Relaxed structures: Zr8Ga4CN3

One point defect at a time was put into Zr8Ga4CN3: Zr vacancy (site 1 of 4); Zr vacancy (site 4 of 4); C interstitial. The perfect cell has 48 atoms. Its lattice was held, and the atoms relaxed.

Zr8Ga4CN3 (P-3m1), relaxed in r2SCAN:
{"group": "P-3m1", "cell": {"a": 3.287, "c": 27.914}, "sites": [["C", "1a", 0, 0, 0], ["Ga", "2d", "1/3", "2/3", 0.1269], ["Ga", "2d", "1/3", "2/3", 0.6242], ["N", "1b", 0, 0, 0.5], ["N", "2c", 0, 0, 0.2514], ["Zr", "2d", "1/3", "2/3", 0.2967], ["Zr", "2d", "1/3", "2/3", 0.4549], ["Zr", "2d", "1/3", "2/3", 0.7931], ["Zr", "2d", "1/3", "2/3", 0.9543]]}

Zr8Ga4CN3 (P-3m1), relaxed in PBEsol:
{"group": "P-3m1", "cell": {"a": 3.258, "c": 27.787}, "sites": [["C", "1a", 0, 0, 0], ["Ga", "2d", "1/3", "2/3", 0.1269], ["Ga", "2d", "1/3", "2/3", 0.6242], ["N", "1b", 0, 0, 0.5], ["N", "2c", 0, 0, 0.2515], ["Zr", "2d", "1/3", "2/3", 0.2964], ["Zr", "2d", "1/3", "2/3", 0.4552], ["Zr", "2d", "1/3", "2/3", 0.7928], ["Zr", "2d", "1/3", "2/3", 0.9544]]}

Zr8Ga4CN3 (P-3m1), relaxed in r2SCAN+D3(BJ):
{"group": "P-3m1", "cell": {"a": 3.273, "c": 27.789}, "sites": [["C", "1a", 0, 0, 0], ["Ga", "2d", "1/3", "2/3", 0.3758], ["Ga", "2d", "1/3", "2/3", 0.8731], ["N", "1b", 0, 0, 0.5], ["N", "2c", 0, 0, 0.2514], ["Zr", "2d", "1/3", "2/3", 0.0459], ["Zr", "2d", "1/3", "2/3", 0.2066], ["Zr", "2d", "1/3", "2/3", 0.5453], ["Zr", "2d", "1/3", "2/3", 0.7032]]}

A neutral Zr vacancy (site 1 of 4) in Zr8Ga4CN3 (P-3m1), 48-atom cell, relaxed in r2SCAN:
{"group": "P31m", "cell": {"a": 5.694, "c": 27.914}, "sites": [["C", "3c", 0, 0.359, 0.0044], ["Ga", "1a", 0, 0, 0.1289], ["Ga", "1a", 0, 0, 0.6231], ["Ga", "2b", "1/3", "2/3", 0.1274], ["Ga", "2b", "1/3", "2/3", 0.6233], ["Ga", "3c", 0, 0.561, 0.8722], ["Ga", "3c", 0, 0.6663, 0.3755], ["N", "3c", 0, 0.3282, 0.7468], ["N", "3c", 0, 0.3332, 0.2516], ["N", "3c", 0, 0.3334, 0.4994], ["Zr", "1a", 0, 0, 0.2968], ["Zr", "1a", 0, 0, 0.4544], ["Zr", "1a", 0, 0, 0.7967], ["Zr", "2b", "1/3", "2/3", 0.2969], ["Zr", "2b", "1/3", "2/3", 0.4543], ["Zr", "2b", "1/3", "2/3", 0.7896], ["Zr", "2b", "1/3", "2/3", 0.9567], ["Zr", "3c", 0, 0.6663, 0.2071], ["Zr", "3c", 0, 0.6664, 0.5444], ["Zr", "3c", 0, 0.6692, 0.7019], ["Zr", "3c", 0, 0.6791, 0.0464]]}

A neutral Zr vacancy (site 1 of 4) in Zr8Ga4CN3 (P-3m1), 48-atom cell, relaxed in PBEsol:
{"group": "P31m", "cell": {"a": 5.643, "c": 27.787}, "sites": [["C", "3c", 0, 0.3573, 0.0037], ["Ga", "1a", 0, 0, 0.1285], ["Ga", "1a", 0, 0, 0.6234], ["Ga", "2b", "1/3", "2/3", 0.1271], ["Ga", "2b", "1/3", "2/3", 0.6236], ["Ga", "3c", 0, 0.583, 0.8725], ["Ga", "3c", 0, 0.6663, 0.3755], ["N", "3c", 0, 0.3292, 0.7472], ["N", "3c", 0, 0.3333, 0.2516], ["N", "3c", 0, 0.3333, 0.4995], ["Zr", "1a", 0, 0, 0.2963], ["Zr", "1a", 0, 0, 0.4548], ["Zr", "1a", 0, 0, 0.7957], ["Zr", "2b", "1/3", "2/3", 0.2965], ["Zr", "2b", "1/3", "2/3", 0.4547], ["Zr", "2b", "1/3", "2/3", 0.7899], ["Zr", "2b", "1/3", "2/3", 0.9566], ["Zr", "3c", 0, 0.6663, 0.2073], ["Zr", "3c", 0, 0.6664, 0.5442], ["Zr", "3c", 0, 0.6687, 0.7025], ["Zr", "3c", 0, 0.6787, 0.0461]]}

A neutral Zr vacancy (site 1 of 4) in Zr8Ga4CN3 (P-3m1), 48-atom cell, relaxed in r2SCAN+D3(BJ):
{"group": "P31m", "cell": {"a": 5.669, "c": 27.789}, "sites": [["C", "3c", 0, 0.6416, 0.9958], ["Ga", "1a", 0, 0, 0.3769], ["Ga", "1a", 0, 0, 0.8712], ["Ga", "2b", "1/3", "2/3", 0.3766], ["Ga", "2b", "1/3", "2/3", 0.8727], ["Ga", "3c", 0, 0.3334, 0.6245], ["Ga", "3c", 0, 0.4358, 0.1277], ["N", "3c", 0, 0.6666, 0.5006], ["N", "3c", 0, 0.6667, 0.7484], ["N", "3c", 0, 0.672, 0.2531], ["Zr", "1a", 0, 0, 0.2029], ["Zr", "1a", 0, 0, 0.5457], ["Zr", "1a", 0, 0, 0.7031], ["Zr", "2b", "1/3", "2/3", 0.0435], ["Zr", "2b", "1/3", "2/3", 0.2102], ["Zr", "2b", "1/3", "2/3", 0.5458], ["Zr", "2b", "1/3", "2/3", 0.7029], ["Zr", "3c", 0, 0.3212, 0.9535], ["Zr", "3c", 0, 0.3308, 0.2982], ["Zr", "3c", 0, 0.3336, 0.4555], ["Zr", "3c", 0, 0.3337, 0.7931]]}

A neutral Zr vacancy (site 4 of 4) in Zr8Ga4CN3 (P-3m1), 48-atom cell, relaxed in r2SCAN:
{"group": "P31m", "cell": {"a": 5.694, "c": 27.914}, "sites": [["C", "3c", 0, 0.3331, 0.9996], ["Ga", "1a", 0, 0, 0.1249], ["Ga", "1a", 0, 0, 0.6253], ["Ga", "2b", "1/3", "2/3", 0.127], ["Ga", "2b", "1/3", "2/3", 0.6252], ["Ga", "3c", 0, 0.5753, 0.3761], ["Ga", "3c", 0, 0.666, 0.8734], ["N", "3c", 0, 0.3281, 0.5016], ["N", "3c", 0, 0.3333, 0.7493], ["N", "3c", 0, 0.3531, 0.2483], ["Zr", "1a", 0, 0, 0.4528], ["Zr", "1a", 0, 0, 0.7937], ["Zr", "1a", 0, 0, 0.9538], ["Zr", "2b", "1/3", "2/3", 0.2925], ["Zr", "2b", "1/3", "2/3", 0.4587], ["Zr", "2b", "1/3", "2/3", 0.7937], ["Zr", "2b", "1/3", "2/3", 0.9539], ["Zr", "3c", 0, 0.666, 0.0451], ["Zr", "3c", 0, 0.6664, 0.704], ["Zr", "3c", 0, 0.6685, 0.5467], ["Zr", "3c", 0, 0.6812, 0.2062]]}

A neutral Zr vacancy (site 4 of 4) in Zr8Ga4CN3 (P-3m1), 48-atom cell, relaxed in PBEsol:
{"group": "P31m", "cell": {"a": 5.643, "c": 27.787}, "sites": [["C", "3c", 0, 0.3331, 0.0002], ["Ga", "1a", 0, 0, 0.1263], ["Ga", "1a", 0, 0, 0.6242], ["Ga", "2b", "1/3", "2/3", 0.1284], ["Ga", "2b", "1/3", "2/3", 0.6242], ["Ga", "3c", 0, 0.6663, 0.8734], ["Ga", "3c", 0, 0.6736, 0.3742], ["N", "3c", 0, 0.3333, 0.7487], ["N", "3c", 0, 0.3346, 0.4999], ["N", "3c", 0, 0.3517, 0.2504], ["Zr", "1a", 0, 0, 0.4558], ["Zr", "1a", 0, 0, 0.793], ["Zr", "1a", 0, 0, 0.9546], ["Zr", "2b", "1/3", "2/3", 0.2946], ["Zr", "2b", "1/3", "2/3", 0.4554], ["Zr", "2b", "1/3", "2/3", 0.793], ["Zr", "2b", "1/3", "2/3", 0.9546], ["Zr", "3c", 0, 0.6661, 0.0457], ["Zr", "3c", 0, 0.6666, 0.7036], ["Zr", "3c", 0, 0.6669, 0.5448], ["Zr", "3c", 0, 0.6812, 0.2089]]}

A neutral Zr vacancy (site 4 of 4) in Zr8Ga4CN3 (P-3m1), 48-atom cell, relaxed in r2SCAN+D3(BJ):
{"group": "P31m", "cell": {"a": 5.669, "c": 27.789}, "sites": [["C", "3c", 0, 0.6669, 0.0004], ["Ga", "1a", 0, 0, 0.3747], ["Ga", "1a", 0, 0, 0.8751], ["Ga", "2b", "1/3", "2/3", 0.3748], ["Ga", "2b", "1/3", "2/3", 0.873], ["Ga", "3c", 0, 0.3339, 0.1266], ["Ga", "3c", 0, 0.421, 0.6239], ["N", "3c", 0, 0.6475, 0.7516], ["N", "3c", 0, 0.6667, 0.2507], ["N", "3c", 0, 0.6719, 0.4984], ["Zr", "1a", 0, 0, 0.0463], ["Zr", "1a", 0, 0, 0.2061], ["Zr", "1a", 0, 0, 0.5475], ["Zr", "2b", "1/3", "2/3", 0.0463], ["Zr", "2b", "1/3", "2/3", 0.2061], ["Zr", "2b", "1/3", "2/3", 0.5415], ["Zr", "2b", "1/3", "2/3", 0.7072], ["Zr", "3c", 0, 0.3192, 0.7939], ["Zr", "3c", 0, 0.3315, 0.4532], ["Zr", "3c", 0, 0.3336, 0.2961], ["Zr", "3c", 0, 0.334, 0.9547]]}

A neutral C interstitial in Zr8Ga4CN3 (P-3m1), 48-atom cell, relaxed in r2SCAN:
{"group": "P31m", "cell": {"a": 5.694, "c": 27.914}, "sites": [["C", "1a", 0, 0, 0.145], ["C", "1a", 0, 0, 0.9988], ["C", "2b", "1/3", "2/3", 0.9994], ["Ga", "3c", 0, 0.3316, 0.3741], ["Ga", "3c", 0, 0.3329, 0.8724], ["Ga", "3c", 0, 0.6439, 0.1252], ["Ga", "3c", 0, 0.6696, 0.6231], ["N", "1a", 0, 0, 0.2532], ["N", "1a", 0, 0, 0.4986], ["N", "1a", 0, 0, 0.7477], ["N", "2b", "1/3", "2/3", 0.2494], ["N", "2b", "1/3", "2/3", 0.4985], ["N", "2b", "1/3", "2/3", 0.7477], ["Zr", "3c", 0, 0.3229, 0.2037], ["Zr", "3c", 0, 0.3321, 0.0455], ["Zr", "3c", 0, 0.3331, 0.7023], ["Zr", "3c", 0, 0.3334, 0.5438], ["Zr", "3c", 0, 0.6653, 0.2947], ["Zr", "3c", 0, 0.6667, 0.4535], ["Zr", "3c", 0, 0.6668, 0.9537], ["Zr", "3c", 0, 0.667, 0.7923]]}

A neutral C interstitial in Zr8Ga4CN3 (P-3m1), 48-atom cell, relaxed in PBEsol:
{"group": "P31m", "cell": {"a": 5.643, "c": 27.787}, "sites": [["C", "1a", 0, 0, 0.1476], ["C", "1a", 0, 0, 0.9983], ["C", "2b", "1/3", "2/3", 0.999], ["Ga", "3c", 0, 0.3316, 0.3743], ["Ga", "3c", 0, 0.3337, 0.8722], ["Ga", "3c", 0, 0.6448, 0.1249], ["Ga", "3c", 0, 0.6687, 0.6231], ["N", "1a", 0, 0, 0.2536], ["N", "1a", 0, 0, 0.4987], ["N", "1a", 0, 0, 0.7475], ["N", "2b", "1/3", "2/3", 0.2496], ["N", "2b", "1/3", "2/3", 0.4986], ["N", "2b", "1/3", "2/3", 0.7475], ["Zr", "3c", 0, 0.3227, 0.2043], ["Zr", "3c", 0, 0.3321, 0.0449], ["Zr", "3c", 0, 0.3331, 0.7025], ["Zr", "3c", 0, 0.3335, 0.5435], ["Zr", "3c", 0, 0.6651, 0.2947], ["Zr", "3c", 0, 0.6666, 0.454], ["Zr", "3c", 0, 0.6667, 0.9534], ["Zr", "3c", 0, 0.6671, 0.7919]]}

A neutral C interstitial in Zr8Ga4CN3 (P-3m1), 48-atom cell, relaxed in r2SCAN+D3(BJ):
{"group": "P31m", "cell": {"a": 5.669, "c": 27.789}, "sites": [["C", "1a", 0, 0, 0.001], ["C", "1a", 0, 0, 0.8594], ["C", "2b", "1/3", "2/3", 0], ["Ga", "3c", 0, 0.3307, 0.3768], ["Ga", "3c", 0, 0.3596, 0.8748], ["Ga", "3c", 0, 0.6677, 0.1271], ["Ga", "3c", 0, 0.668, 0.6262], ["N", "1a", 0, 0, 0.2519], ["N", "1a", 0, 0, 0.5015], ["N", "1a", 0, 0, 0.7477], ["N", "2b", "1/3", "2/3", 0.252], ["N", "2b", "1/3", "2/3", 0.5016], ["N", "2b", "1/3", "2/3", 0.7512], ["Zr", "3c", 0, 0.3331, 0.2071], ["Zr", "3c", 0, 0.3333, 0.5468], ["Zr", "3c", 0, 0.3339, 0.0459], ["Zr", "3c", 0, 0.3347, 0.7055], ["Zr", "3c", 0, 0.6666, 0.4561], ["Zr", "3c", 0, 0.6668, 0.2975], ["Zr", "3c", 0, 0.6698, 0.9535], ["Zr", "3c", 0, 0.6769, 0.7969]]}
